Relaxed structures: Fm-3m Ag(111) on P21/c ZnAs2(100)

17 cells of Ag(111) on 2 of ZnAs2(100), with [2-31] along [010]; the film is strained by +1.5% and −2.0% in the plane and +0.3% along its normal. The learned potential PET-MAD placed the film on the substrate, for up to three pairs of terminations. DFT then relaxed up to 6 Å on each side of the interface, with the rest of the substrate held and the rest of the film rigid, and the same atoms of each slab alone.

The interface (Ag85As96Zn48), relaxed in r2SCAN+rVV10:
229
Lattice="7.6511 0 0 0 15.9551 0 0 0 50.4" pbc="T T F"
As 4.222 0.972 6.765
As 7.254 4.96 6.766
As 4.222 8.95 6.765
As 7.254 12.937 6.766
Zn 6.577 0.993 7.312
Zn 4.898 4.982 7.315
Zn 6.577 8.971 7.312
Zn 4.898 12.96 7.315
As 3.851 2.945 8.189
As 7.585 3.022 8.244
As 7.62 6.935 8.19
As 3.891 7.013 8.248
As 3.851 10.922 8.189
As 7.585 11 8.244
As 7.62 14.913 8.19
As 3.891 14.99 8.248
Zn 1.919 2.98 9.655
Zn 1.904 6.97 9.652
Zn 1.919 10.958 9.655
Zn 1.904 14.947 9.652
As 5.689 3 9.806
As 5.787 6.988 9.81
As 5.689 10.977 9.806
As 5.787 14.965 9.81
As 1.873 0.986 10.989
As 1.952 4.976 10.99
As 1.873 8.964 10.989
As 1.952 12.954 10.99
Zn 5.753 1.008 11.157
Zn 5.724 4.994 11.157
Zn 5.753 8.985 11.157
Zn 5.724 12.972 11.157
As 3.74 1.01 12.549
As 0.085 4.999 12.549
As 3.74 8.988 12.549
As 0.085 12.976 12.549
As 0.058 0.979 12.59
As 3.768 4.968 12.59
As 0.058 8.957 12.59
As 3.768 12.946 12.59
As 0.574 2.997 13.879
Zn 3.054 2.981 13.91
Zn 0.772 6.97 13.91
As 3.251 6.986 13.879
As 0.574 10.975 13.879
Zn 3.054 10.959 13.91
Zn 0.772 14.948 13.91
As 3.251 14.964 13.879
As 4.4 2.976 15.945
Zn 6.88 2.992 15.914
Zn 4.597 6.981 15.914
As 7.077 6.965 15.945
As 4.4 10.954 15.945
Zn 6.88 10.97 15.914
As 7.077 14.943 15.945
Zn 4.597 14.958 15.914
As 7.593 1.005 17.235
As 3.883 4.994 17.235
As 7.593 8.983 17.235
As 3.883 12.972 17.235
As 3.911 0.975 17.275
As 7.566 4.963 17.275
As 3.911 8.952 17.275
As 7.566 12.941 17.275
Zn 1.908 0.994 18.698
Zn 1.917 4.983 18.698
Zn 1.908 8.971 18.698
Zn 1.917 12.96 18.698
As 5.774 0.994 18.826
As 5.702 4.982 18.826
As 5.774 8.971 18.826
As 5.702 12.96 18.826
As 1.877 2.989 20.042
As 1.949 6.978 20.042
As 1.877 10.966 20.042
As 1.949 14.955 20.042
Zn 5.743 2.989 20.171
Zn 5.734 6.977 20.171
Zn 5.743 10.966 20.171
Zn 5.734 14.955 20.171
As 0.058 2.977 21.633
As 3.74 3.008 21.593
As 0.085 6.996 21.593
As 3.768 6.966 21.633
As 0.058 10.955 21.633
As 3.74 10.985 21.593
As 3.768 14.943 21.633
As 0.085 14.974 21.593
As 3.251 1.006 22.923
As 0.574 4.995 22.923
As 3.251 8.984 22.923
As 0.574 12.973 22.923
Zn 0.772 0.99 22.954
Zn 3.054 4.979 22.954
Zn 0.772 8.968 22.954
Zn 3.054 12.957 22.954
Zn 4.597 1.001 24.958
As 7.077 0.985 24.989
As 4.4 4.974 24.989
Zn 6.88 4.99 24.958
Zn 4.597 8.978 24.958
As 7.077 8.963 24.989
As 4.4 12.951 24.989
Zn 6.88 12.967 24.958
As 3.911 2.972 26.319
As 7.593 3.003 26.278
As 3.883 6.992 26.278
As 7.566 6.961 26.319
As 3.911 10.95 26.319
As 7.593 10.981 26.278
As 7.566 14.939 26.319
As 3.883 14.969 26.278
Zn 1.908 2.991 27.738
Zn 1.908 6.972 27.733
Zn 1.919 10.963 27.733
Zn 1.917 14.947 27.738
As 5.765 3 27.862
As 5.706 6.988 27.861
As 5.772 10.974 27.861
As 5.714 14.962 27.862
As 1.957 0.993 29.079
As 1.805 4.986 29.091
As 1.963 8.967 29.077
As 1.931 12.952 29.089
Zn 5.734 1.005 29.2
Zn 5.659 4.996 29.2
Zn 5.739 8.982 29.209
Zn 5.834 12.969 29.2
As 0.083 1.01 30.613
As 7.604 4.925 30.648
As 3.662 5.066 30.64
As 0.097 9.096 30.616
As 3.838 13.031 30.588
As 3.779 0.992 30.664
As 3.777 8.852 30.669
As 0.133 12.884 30.697
As 3.193 3.026 31.949
As 0.29 7.012 31.926
As 3.547 10.966 31.915
As 0.643 14.948 31.939
Zn 0.615 2.963 32.031
Zn 3.212 14.97 32.026
Zn 2.896 6.959 32.07
Zn 0.944 10.96 32.073
Ag 6.055 7.514 34.012
Ag 5.492 10.396 34.002
Ag 4.585 0.035 34.149
Ag 6.572 4.694 34.139
Ag 4.974 13.21 34.131
Ag 1.942 0.962 34.228
Ag 6.957 1.907 34.165
Ag 4.342 2.867 34.236
Ag 3.877 5.672 34.206
Ag 3.352 8.469 34.228
Ag 0.525 9.435 34.243
Ag 0.01 12.235 34.219
Ag 7.207 15.038 34.244
Ag 1.57 3.782 34.323
Ag 1.194 6.6 34.341
Ag 2.7 11.288 34.341
Ag 2.322 14.095 34.323
Ag 6.238 0.398 36.54
Ag 5.439 6.018 36.532
Ag 4.971 8.836 36.492
Ag 4.458 11.639 36.538
Ag 3.568 1.329 36.559
Ag 0.883 2.24 36.6
Ag 5.845 3.208 36.569
Ag 3.17 4.147 36.585
Ag 0.453 5.068 36.599
Ag 2.722 6.946 36.621
Ag 7.629 7.881 36.569
Ag 2.222 9.73 36.605
Ag 7.128 10.698 36.571
Ag 1.726 12.577 36.613
Ag 6.668 13.52 36.562
Ag 3.997 14.46 36.584
Ag 1.276 15.403 36.597
Ag 0.25 0.727 38.925
Ag 5.201 1.666 38.925
Ag 2.501 2.604 38.925
Ag 7.451 3.543 38.925
Ag 4.751 4.481 38.925
Ag 2.051 5.42 38.925
Ag 7.001 6.358 38.925
Ag 4.301 7.297 38.925
Ag 1.601 8.236 38.925
Ag 6.551 9.174 38.925
Ag 3.851 10.113 38.925
Ag 1.15 11.051 38.925
Ag 6.101 11.99 38.925
Ag 3.401 12.928 38.925
Ag 0.7 13.867 38.925
Ag 5.651 14.805 38.925
Ag 2.951 15.744 38.925
Ag 4.574 0.131 41.272
Ag 1.874 1.069 41.272
Ag 6.824 2.008 41.272
Ag 4.124 2.946 41.272
Ag 1.424 3.885 41.272
Ag 6.375 4.823 41.272
Ag 3.674 5.762 41.272
Ag 0.974 6.7 41.272
Ag 5.924 7.639 41.272
Ag 3.224 8.577 41.272
Ag 0.524 9.516 41.272
Ag 5.474 10.454 41.272
Ag 2.774 11.393 41.272
Ag 0.074 12.332 41.272
Ag 5.024 13.27 41.272
Ag 2.324 14.209 41.272
Ag 7.275 15.147 41.272
Ag 6.198 0.469 43.642
Ag 3.498 1.407 43.642
Ag 0.797 2.346 43.642
Ag 5.748 3.284 43.642
Ag 3.048 4.223 43.642
Ag 0.347 5.162 43.642
Ag 5.298 6.1 43.642
Ag 2.598 7.039 43.642
Ag 7.548 7.977 43.642
Ag 4.848 8.916 43.642
Ag 2.147 9.854 43.642
Ag 7.098 10.793 43.642
Ag 4.398 11.731 43.642
Ag 1.697 12.67 43.642
Ag 6.648 13.608 43.642
Ag 3.948 14.547 43.642
Ag 1.247 15.486 43.642

The strained slab of Fm-3m Ag(111) alone (Ag85), relaxed in r2SCAN+rVV10:
85
Lattice="7.6511 0 0 0 15.9551 0 0 0 23.04" pbc="T T F"
Ag 4.658 0.035 6.805
Ag 1.957 0.974 6.804
Ag 6.908 1.913 6.803
Ag 4.208 2.853 6.802
Ag 1.506 3.789 6.803
Ag 6.457 4.731 6.804
Ag 3.756 5.669 6.804
Ag 1.057 6.607 6.804
Ag 6.008 7.545 6.803
Ag 3.308 8.483 6.804
Ag 0.608 9.422 6.805
Ag 5.559 10.361 6.804
Ag 2.857 11.3 6.803
Ag 0.156 12.238 6.805
Ag 5.106 13.176 6.803
Ag 2.406 14.115 6.803
Ag 7.357 15.052 6.806
Ag 6.282 0.378 9.172
Ag 3.581 1.316 9.169
Ag 0.881 2.254 9.17
Ag 5.831 3.192 9.171
Ag 3.132 4.131 9.17
Ag 0.43 5.069 9.17
Ag 5.381 6.008 9.172
Ag 2.682 6.946 9.171
Ag 7.633 7.885 9.17
Ag 4.933 8.824 9.17
Ag 2.231 9.762 9.171
Ag 7.181 10.702 9.171
Ag 4.481 11.638 9.17
Ag 1.782 12.577 9.171
Ag 6.733 13.517 9.172
Ag 4.032 14.455 9.171
Ag 1.331 15.392 9.171
Ag 0.246 0.727 11.52
Ag 5.197 1.666 11.52
Ag 2.497 2.604 11.52
Ag 7.447 3.543 11.52
Ag 4.747 4.481 11.52
Ag 2.046 5.42 11.52
Ag 6.997 6.358 11.52
Ag 4.297 7.297 11.52
Ag 1.596 8.236 11.52
Ag 6.547 9.174 11.52
Ag 3.847 10.113 11.52
Ag 1.146 11.051 11.52
Ag 6.097 11.99 11.52
Ag 3.397 12.928 11.52
Ag 0.696 13.867 11.52
Ag 5.647 14.805 11.52
Ag 2.947 15.744 11.52
Ag 4.57 0.131 13.868
Ag 1.87 1.069 13.868
Ag 6.82 2.008 13.868
Ag 4.12 2.946 13.868
Ag 1.42 3.885 13.868
Ag 6.37 4.823 13.868
Ag 3.67 5.762 13.868
Ag 0.97 6.7 13.868
Ag 5.92 7.639 13.868
Ag 3.22 8.577 13.868
Ag 0.519 9.516 13.868
Ag 5.47 10.454 13.868
Ag 2.77 11.393 13.868
Ag 0.07 12.332 13.868
Ag 5.02 13.27 13.868
Ag 2.32 14.209 13.868
Ag 7.271 15.147 13.868
Ag 6.194 0.469 16.238
Ag 3.494 1.407 16.238
Ag 0.793 2.346 16.238
Ag 5.744 3.284 16.238
Ag 3.043 4.223 16.238
Ag 0.343 5.162 16.238
Ag 5.294 6.1 16.238
Ag 2.593 7.039 16.238
Ag 7.544 7.977 16.238
Ag 4.844 8.916 16.238
Ag 2.143 9.854 16.238
Ag 7.094 10.793 16.238
Ag 4.394 11.731 16.238
Ag 1.693 12.67 16.238
Ag 6.644 13.608 16.238
Ag 3.944 14.547 16.238
Ag 1.243 15.486 16.238
